Relaxed structures: amorphous Al48Si36Hf16 oxide

A learned potential made each cell by melting and quenching, and DFT then relaxed it at 0 K.

A cell of the glass, with its volume free (Al18Hf6O65Si13), relaxed in r2SCAN+rVV10:
102
Lattice="10.9136 0 0 0 10.9136 0 0 0 10.9136" pbc="T T T"
Si 8.658 2.345 0.516
Si 7.792 8.271 0.558
O 9.376 7.998 0.729
O 4.175 7.244 0.834
O 1.327 8.649 0.801
O 1.513 2.282 0.933
O 4.104 2.447 1.044
Al 1.242 0.368 1.058
O 7.506 1.456 1.23
O 9.96 2.617 1.363
Al 4.564 0.595 1.469
O 2.887 10.899 1.481
Hf 3.256 8.78 1.55
Si 0.461 2.976 2.034
Hf 10.6 8.769 1.992
O 0.615 4.581 2.141
O 7.145 8.19 2.054
O 5.067 9.821 2.083
O 10.907 10.737 2.114
O 4.677 4.887 2.41
Al 5.071 3.157 2.645
O 5.416 1.409 2.817
Si 6.384 9.334 2.916
Al 7.246 1.535 3.039
O 10.836 6.984 2.994
O 9.034 4.976 3.156
Si 10.584 5.399 3.174
O 7.437 10.586 3.225
O 6.831 3.372 3.28
O 2.927 8.462 3.423
O 0.617 2.361 3.487
Si 4.268 5.191 3.929
O 9.69 9.046 3.884
O 8.845 1.472 4.048
O 2.941 6.018 4.29
O 5.999 8.702 4.314
O 4.193 3.561 4.392
Al 8.941 10.576 4.378
Hf 7.497 4.995 4.465
Al 10.471 1.82 4.739
O 0.045 5.375 4.787
O 5.509 5.828 4.846
Si 2.742 7.601 4.773
O 8.177 6.948 5.063
Hf 10.28 7.466 5.07
O 1.259 7.896 5.266
O 10.598 0.2 5.41
Al 7.171 8.406 5.527
O 8.023 10.001 5.846
O 6.483 3.816 5.964
O 8.806 4.307 6.046
O 3.708 7.832 6.035
O 10.877 2.894 6.149
Al 4.749 3.291 6.068
Al 10.594 4.738 6.383
O 10.289 8.706 6.733
O 8.067 1.802 6.859
O 5.034 1.851 6.891
Si 7.742 3.355 6.896
Al 0.147 10.265 6.889
O 3.969 4.544 7.031
Hf 4.853 6.518 6.95
O 6.359 8.001 6.967
O 2.267 1.904 7.116
O 10.289 6.326 7.093
Al 8.206 0.109 7.281
Si 0.965 2.752 7.463
O 1.225 4.394 7.576
Si 10.143 7.67 8.039
O 1.523 10.294 8.001
O 9.795 10.858 8.009
Al 2.726 0.648 8.245
Al 5.665 1.066 8.222
O 4.328 10.759 8.321
O 7.541 3.919 8.381
Al 2.818 4.805 8.409
O 6.143 6.143 8.442
O 6.991 10.842 8.525
O 8.672 7.901 8.572
O 3.585 6.361 8.725
Al 6.967 7.708 8.664
O 0.202 2.26 8.771
O 0.406 7.973 9.074
O 5.411 8.496 9.333
Al 10.381 0.824 9.386
O 6.286 2.034 9.629
Si 4.566 9.807 9.651
O 2.885 1.405 9.822
Si 6.793 3.605 9.793
Al 1.341 9.216 9.847
O 2.76 4 9.984
O 8.894 1.28 10.195
Hf 5.068 6.377 10.238
O 3.106 9.352 10.152
Al 7.144 0.385 10.386
O 5.577 4.46 10.366
O 0.567 10.797 10.385
O 7.04 7.158 10.552
O 5.272 10.885 10.716
Si 2.915 2.645 10.829
O 8.018 3.699 10.87
O 7.688 9.759 10.91

A cell of the glass, with its volume free (Al18Hf6O65Si13), relaxed in r2SCAN+rVV10:
102
Lattice="10.827 0 0 0 10.827 0 0 0 10.827" pbc="T T T"
O 1.75 0.315 0.099
O 2.264 3.617 0.051
Al 5.647 4.569 0.058
O 4.065 5.674 0.152
Al 3.463 10.358 0.173
O 5.364 2.85 0.475
O 7.284 5.146 0.514
O 10.033 5.905 0.524
O 0.596 8.696 0.528
O 9.895 0.011 0.561
O 5.613 7.897 0.626
O 8.238 7.642 0.653
Si 6.99 8.699 0.679
Al 1.458 2.171 0.792
O 3.094 8.759 0.935
O 4.858 0.176 1.048
Al 4.119 7.301 1.048
O 1.761 6.074 1.183
Hf 9.2 1.708 1.455
O 7.211 1.064 1.701
O 2.859 1.973 1.947
Hf 8.63 5.611 1.939
Al 4.462 2.704 1.974
Al 1.633 8.94 2.029
O 0.316 1.792 2.121
O 6.911 9.297 2.277
O 8.948 3.658 2.417
O 4.704 4.4 2.401
Al 5.9 0.101 2.685
Al 1.159 6.089 2.815
O 1.825 10.516 2.752
O 4.127 6.943 2.87
Al 3.351 0.644 3.216
O 4.915 1.572 3.21
O 1.301 7.734 3.164
Si 4.003 5.373 3.436
O 7.755 6.595 3.369
O 4.321 9.95 3.417
O 10.396 5.586 3.456
O 9.259 1.029 3.561
O 2.382 4.946 3.572
Al 7.269 8.207 3.634
Hf 0.525 0.847 3.895
Al 9.428 3.611 4.168
Al 4.209 8.366 4.159
O 6.761 0.33 4.301
O 0.282 3.067 4.385
O 10.804 9.854 4.49
Si 8.04 1.266 4.644
O 2.498 1.136 4.735
O 7.945 2.837 4.724
O 5.885 8.415 4.749
O 8.33 9.109 4.707
O 4.591 5.301 4.899
Al 1.538 4.14 4.998
Al 10.293 6.033 5.179
O 3.095 7.792 5.33
Si 9.794 9.043 5.388
O 9.447 4.625 5.75
O 1.17 5.806 5.655
O 9.977 7.528 5.797
Hf 6.698 9.877 5.967
O 8.394 0.591 6.124
O 0.561 1.086 6.228
Si 2.113 1.657 6.253
O 2.25 3.248 6.252
Si 2.225 6.961 6.397
Si 4.597 5.313 6.518
O 4.848 3.776 6.936
O 5.767 6.343 6.9
O 9.914 9.637 6.947
O 5.175 10.618 6.922
Al 9.944 0.591 7.126
O 3.23 5.905 7.124
O 7.289 8.526 7.217
Al 8.606 4.383 7.293
O 7.375 3.189 7.382
O 1.405 7.915 7.354
O 2.983 1.086 7.48
O 8.231 6.064 7.662
Si 6.921 7.063 7.731
Si 5.928 3.291 8.038
Si 4.386 0.568 8.077
Al 10.825 8.569 8.091
O 9.772 1.781 8.316
O 5.458 1.774 8.61
O 9.273 4.253 8.999
O 0.282 10.003 9.066
O 5.895 4.38 9.192
O 10.137 7.412 9.245
O 6.798 7.133 9.325
O 4.162 10.574 9.426
Si 9.482 2.714 9.567
O 1.678 6.062 9.636
Hf 8.511 6.246 9.837
O 8.145 2.175 10.395
O 7.048 9.984 10.506
Al 0.46 6.949 10.601
Si 0.336 10.217 10.644
Hf 6.365 1.026 10.703
O 10.583 2.599 10.753
Si 2.442 5.189 10.75

A cell of the glass, with its volume free (Al16Hf6O62Si13), relaxed in r2SCAN+rVV10:
97
Lattice="10.3641 0 0 0 10.3641 0 0 0 10.3641" pbc="T T T"
O 3.522 10.354 0.001
O 5.817 1.869 0.131
O 1.567 7.378 0.057
O 4.594 4.471 0.165
Al 7.478 2.454 0.433
Al 2.09 1.035 0.523
O 3.141 2.501 0.463
O 9.654 9.282 0.481
O 8.55 1.158 0.614
O 0.535 2.228 0.919
Si 0.935 6.099 0.852
Si 6.078 8.019 0.877
Al 4.78 2.998 1.058
O 9.722 6.489 1.112
O 5.884 9.565 1.097
O 4.825 6.952 1.169
O 7.45 7.451 1.56
Al 9.762 0.466 1.67
O 6.851 3.467 1.698
Hf 8.076 5.238 1.71
O 1.197 0.099 1.837
Al 9.135 8.177 1.804
O 1.906 6.005 2.181
O 9.797 4.198 2.338
Al 3.433 7.013 2.318
Si 0.464 2.97 2.426
O 2.919 8.647 2.466
O 8.633 9.803 2.628
O 4.62 3.004 2.852
O 0.288 8.195 2.866
Si 1.547 9.275 2.948
O 1.954 3.055 3.043
O 10.044 1.781 3.353
O 7.144 1.54 3.518
Al 6.365 3.121 3.452
O 6.999 4.846 3.529
O 8.669 6.511 3.604
Si 7.677 0.05 3.818
Si 3.319 2.888 3.946
O 4.168 6.755 3.878
O 6.555 9.342 4.1
Hf 0.296 6.511 4.297
O 1.55 9.987 4.385
O 3.533 1.468 4.644
Si 7.587 5.871 4.679
O 8.847 0.152 5.008
Si 9.753 1.467 4.986
O 3.498 4.12 4.953
O 0.393 4.694 5.008
O 1.849 7.411 5.024
Si 3.404 7.321 5.185
Al 5.794 8.391 5.247
O 6.076 3.352 5.296
O 6.4 6.746 5.292
Al 2.892 0.052 5.395
O 4.029 8.895 5.388
O 8.678 2.656 5.628
O 9.708 7.302 5.858
O 0.578 1.748 6
O 8.159 5.1 5.99
Al 9.657 4.151 6.184
O 6.656 1.017 6.331
Si 7.1 2.532 6.268
Hf 4.743 4.715 6.376
O 3.867 6.491 6.47
O 6.312 8.708 6.921
O 2.493 0.371 7.12
Si 9.838 7.587 7.423
Al 6.163 10.326 7.549
Al 1.048 1.396 7.697
O 7.042 3.225 7.721
O 4.018 3.683 7.796
O 9.729 9.144 7.815
O 9.728 4.308 7.926
O 5.981 5.778 8.003
O 0.868 6.913 7.983
Al 6.7 7.42 8.006
O 8.432 6.927 8.142
O 4.66 0.179 8.372
O 2.93 8.55 8.441
O 9.754 1.651 8.533
O 1.498 2.914 8.517
Hf 7.857 4.853 8.542
Si 3.027 10.149 8.687
Si 2.174 7.236 8.92
O 7.059 10.289 9.044
O 3.333 6.078 9.114
O 1.513 0.418 9.253
Hf 9.035 10.312 9.269
Al 10.298 3.281 9.395
Hf 2.911 4.014 9.392
O 5.968 7.738 9.586
Al 5.199 5.98 9.841
Al 5.336 0.206 10.136
O 8.648 3.681 10.132
O 1.025 4.753 10.258
O 6.986 5.478 10.303

A cell of the glass, with its volume free (Al18Hf5O63Si13), relaxed in r2SCAN+rVV10:
99
Lattice="10.6373 0 0 0 10.6373 0 0 0 10.6373" pbc="T T T"
O 6.644 1.157 0.08
O 0.926 4.323 0.238
Al 3.873 3.778 0.271
Al 6.645 10.059 0.396
O 3.901 7.89 0.457
O 3.89 5.479 0.637
Si 3.616 9.512 0.65
O 0.394 1.834 0.878
O 6.545 6.707 0.856
Al 6.914 2.852 0.995
O 0.76 7.707 1.126
O 5.047 9.998 1.118
Si 9.747 0.973 1.28
O 2.85 2.836 1.276
Si 1.277 3.101 1.309
O 9.018 5.834 1.266
Al 4.814 6.689 1.464
Si 7.529 5.712 1.811
O 2.508 9.762 1.834
O 8.476 1.841 1.906
O 6.801 4.311 1.953
Al 10.327 6.683 1.97
O 7.45 9.868 1.995
Al 0.682 9.036 2.228
O 10.192 10.42 2.285
Al 7.194 0.862 2.621
O 5.936 2.038 2.651
O 0.807 3.438 2.818
O 9.72 7.991 3.04
O 4.771 7.001 3.119
O 7.479 6.193 3.399
O 0.416 5.88 3.476
O 9.083 4.199 3.749
Hf 8.284 9.082 3.723
Al 2.82 9.781 3.653
O 1.507 8.574 3.811
Si 0.055 4.312 3.913
O 7.509 0.419 4.238
O 2.255 0.583 4.293
O 4.353 4.375 4.32
Hf 5.476 2.789 4.431
Si 5.168 7.883 4.39
Si 8.015 5.145 4.527
O 6.688 8.339 4.541
O 4.211 9.155 4.482
Al 1.182 7.057 4.622
O 2.499 6.108 5.137
O 7.006 4.053 5.245
O 4.256 1.625 5.509
O 0.347 4.002 5.454
Si 3.858 5.405 5.451
O 8.988 9.819 5.547
O 8.645 6.012 5.72
O 4.91 6.764 5.69
Si 7.9 0.526 5.84
Al 2.51 0.984 5.939
O 6.556 1.796 6.022
O 0.314 7.415 6.109
O 8.934 1.823 6.155
O 0.743 0.607 6.469
Al 5.202 0.76 6.804
Al 7.621 3.028 6.79
O 4.069 4.763 6.933
Hf 10.569 9.363 6.911
O 6.794 10.279 6.874
O 2.272 2.495 6.951
Hf 0.201 2.596 6.959
O 3.608 10.444 7.12
Hf 9.782 6.133 7.289
Al 5.108 6.978 7.503
O 8.929 4.048 7.589
O 6.674 7.641 7.708
Al 3.638 3.235 7.758
O 9.24 7.963 7.83
Al 7.726 9.036 7.987
O 0.582 4.627 8.116
O 1.472 9.164 8.082
O 9.124 10.287 8.1
O 4.838 1.924 8.155
O 6.603 3.828 8.151
O 3.805 7.992 8.205
Si 3.021 9.432 8.292
O 7.69 1.658 8.442
O 10.319 1.963 8.756
Si 9.077 1.003 9.024
Si 7.957 4.334 8.96
O 8.173 5.934 9.1
O 5.229 6.251 9.149
Al 6.201 2.265 9.276
O 2.937 3.827 9.302
Si 1.528 4.781 9.423
O 2.011 6.296 9.371
Al 6.809 7.062 9.566
Al 3.612 6.698 9.8
O 7.102 8.893 9.77
O 3.23 10.038 9.796
O 8.031 3.49 10.305
O 9.154 0.372 10.519
O 5.442 3.234 10.561

A cell of the glass, with its volume free (Al18Hf6O65Si13), relaxed in r2SCAN+rVV10:
102
Lattice="10.7654 0 0 0 10.7654 0 0 0 10.7654" pbc="T T T"
O 4.494 8.679 0.197
O 4.862 3.219 0.285
O 8.383 5.229 0.38
O 9.247 7.885 0.366
O 0.095 2.103 0.573
Si 9.327 1.629 0.778
O 6.972 9.085 0.768
O 9.194 0.026 0.9
Si 1.506 2.805 0.909
O 1.383 4.409 1.025
O 5.772 5.436 1.048
O 1.611 9.539 1.061
Si 5.554 8.849 1.425
Al 7.401 5.599 1.785
Si 9.616 7.444 1.86
O 4.929 10.248 2.024
O 8.673 2.25 2.1
O 0.351 6.796 2.12
Hf 5.082 3.855 2.214
O 2.086 2.14 2.28
Al 1.792 5.629 2.252
O 5.767 1.97 2.525
O 3.437 4.926 2.578
O 8.452 6.684 2.646
O 5.467 7.784 2.641
O 9.998 8.864 2.712
Hf 1.325 8.676 2.788
Si 5.788 0.437 2.944
O 2.701 7.278 2.896
O 7.011 4.338 2.969
O 7.223 10.554 3.283
Al 8.149 3.076 3.51
Al 1.568 1.148 3.563
Al 4.209 7.498 3.799
O 2.178 10.275 3.765
Hf 9.043 10.271 3.85
O 10.597 0.815 3.934
O 1.41 4.962 4.021
O 4.358 3.412 4.203
O 5 0.551 4.399
Al 3.132 4.635 4.408
O 9.612 3.392 4.456
O 7.191 2.243 4.761
Al 5.407 2.27 4.835
O 4.329 6.042 4.827
Al 10.74 4.629 4.975
O 1.052 8.321 4.955
O 1.976 1.957 5.119
O 8.926 8.711 5.121
O 3.978 8.766 5.058
Al 2.242 9.554 5.437
Al 10.318 7.736 5.629
Al 4.92 10.137 5.728
O 8.81 0.477 5.862
Hf 10.498 1.786 5.92
O 10.27 6.015 5.975
Al 7.185 1.243 6.273
O 1.041 0.067 6.359
O 0.291 3.699 6.441
Si 4.631 5.573 6.391
O 6.539 10.275 6.386
Si 2.314 1.125 6.537
O 5.477 1.937 6.534
O 3.252 4.643 6.495
O 3.416 10.687 6.469
O 5.872 4.607 6.632
O 10.173 8.522 7.22
Hf 8.268 9.385 7.161
O 4.718 6.928 7.279
O 7.276 7.664 7.507
O 2.215 2.166 7.687
Al 10.649 4.943 7.686
O 7.515 2.213 7.759
Al 5.961 3.227 7.772
O 10.015 1.692 7.857
O 1.582 7.206 7.999
Al 2.836 3.778 8.094
Si 5.827 7.613 8.255
O 9.183 4.127 8.437
Si 0.148 7.783 8.457
Si 8.886 2.5 8.641
O 4.39 2.843 8.643
O 1.368 4.686 8.646
O 5.242 9.113 8.557
O 9.98 6.432 8.693
O 8.34 9.776 9.032
O 6.59 4.266 9.148
O 3.735 5.199 9.273
Al 2.241 6.12 9.28
Hf 8.092 5.696 9.368
O 2.749 9.615 9.401
O 6.168 6.677 9.545
O 0.31 8.883 9.613
Si 4.316 9.752 9.755
O 4.627 0.58 10.03
Si 4.095 2.129 10.097
Al 5.288 5.025 10.136
O 8.581 2.141 10.168
Si 1.738 8.806 10.407
O 2.533 2.326 10.458
O 2.089 7.218 10.619
Al 8.49 9.464 10.762

A cell of the glass, with its volume free (Al16Hf6O62Si13), relaxed in r2SCAN+rVV10:
97
Lattice="10.4938 0 0 0 10.4938 0 0 0 10.4938" pbc="T T T"
O 0.315 5.767 0.055
O 1.76 10.379 0.246
Al 6.437 0.916 0.309
O 8.151 7.511 0.487
O 4.121 9.293 0.647
Al 1.953 6.155 0.72
Si 0.738 9.213 0.746
Al 3.451 0.42 0.864
O 7.928 4.735 0.854
O 3.62 6.799 0.942
O 0.333 1.986 1.096
O 6.838 9.851 1.129
Al 5.233 6.066 1.288
Hf 9.209 6.152 1.276
O 5.081 1.225 1.403
O 1.501 7.925 1.373
O 10.276 9.966 1.844
O 4.982 4.609 2.114
O 5.663 7.529 2.11
Si 10.168 1.069 2.22
O 1.852 5.124 2.156
O 8.61 1.495 2.452
Hf 3.61 8.391 2.485
O 3.055 0.335 2.59
Al 6.549 8.947 2.653
Al 4.883 0.837 3.155
O 9.019 6.514 3.155
O 6.903 3.436 3.321
Si 5.329 3.835 3.447
O 5.043 9.579 3.369
O 10.264 4.069 3.544
Si 7.664 2.05 3.614
Si 1.247 4.789 3.602
O 0.442 1.16 3.688
O 4.435 2.463 3.743
O 7.773 8.683 3.809
Al 1.925 0.206 3.923
O 3.767 7.015 4.001
O 2.046 8.946 4.01
O 6.524 1.002 4.131
Si 8.123 7.194 4.33
O 1.178 6.101 4.533
O 1.96 3.57 4.574
O 6.735 6.337 4.561
Al 2.197 7.407 4.845
O 4.823 4.506 4.874
O 8.489 2.136 5.021
Hf 10.448 2.895 5.171
O 2.728 1 5.274
Hf 5.036 6.502 5.522
Hf 3.659 2.897 5.692
O 8.962 7.189 5.704
Al 7.144 1.334 6.076
O 3.038 7.464 6.384
O 0.388 1.453 6.563
O 5.724 2.455 6.562
O 5.912 7.911 6.557
Al 1.928 0.704 6.852
O 10.202 3.851 6.89
O 2.904 4.371 6.91
O 6.736 10.349 6.863
Si 9.167 7.307 7.293
O 1.687 9.573 7.345
Si 5.782 9.237 7.44
O 4.212 9.672 7.359
Si 2.961 8.621 7.545
O 3.228 1.725 7.571
O 8.1 2 7.571
O 4.968 5.712 7.632
O 9.375 8.915 7.58
O 10.488 6.498 7.752
Al 9.906 2.309 7.977
O 7.885 6.724 8.131
Al 6.536 2.573 8.175
Si 3.648 4.888 8.237
Al 6.471 5.898 8.636
Hf 0.542 4.828 8.651
O 1.094 2.833 8.868
O 6.909 4.172 8.942
Si 9.568 9.792 8.92
O 10.324 0.753 8.974
Si 3.974 2.064 8.967
O 4.397 3.617 8.954
O 3.114 7.905 8.955
O 5.891 8.762 9.087
O 5.477 1.382 9.181
O 9.387 3.694 9.338
O 2.518 5.371 9.322
O 8.102 10.119 9.493
O 10.378 8.802 9.943
Al 4.437 7.925 10.044
Al 1.119 1.548 10.093
Si 8 3.692 10.142
O 5.628 6.44 10.09
O 3.034 1.731 10.22
Al 7.298 8.801 10.257
O 7.506 2.227 10.491
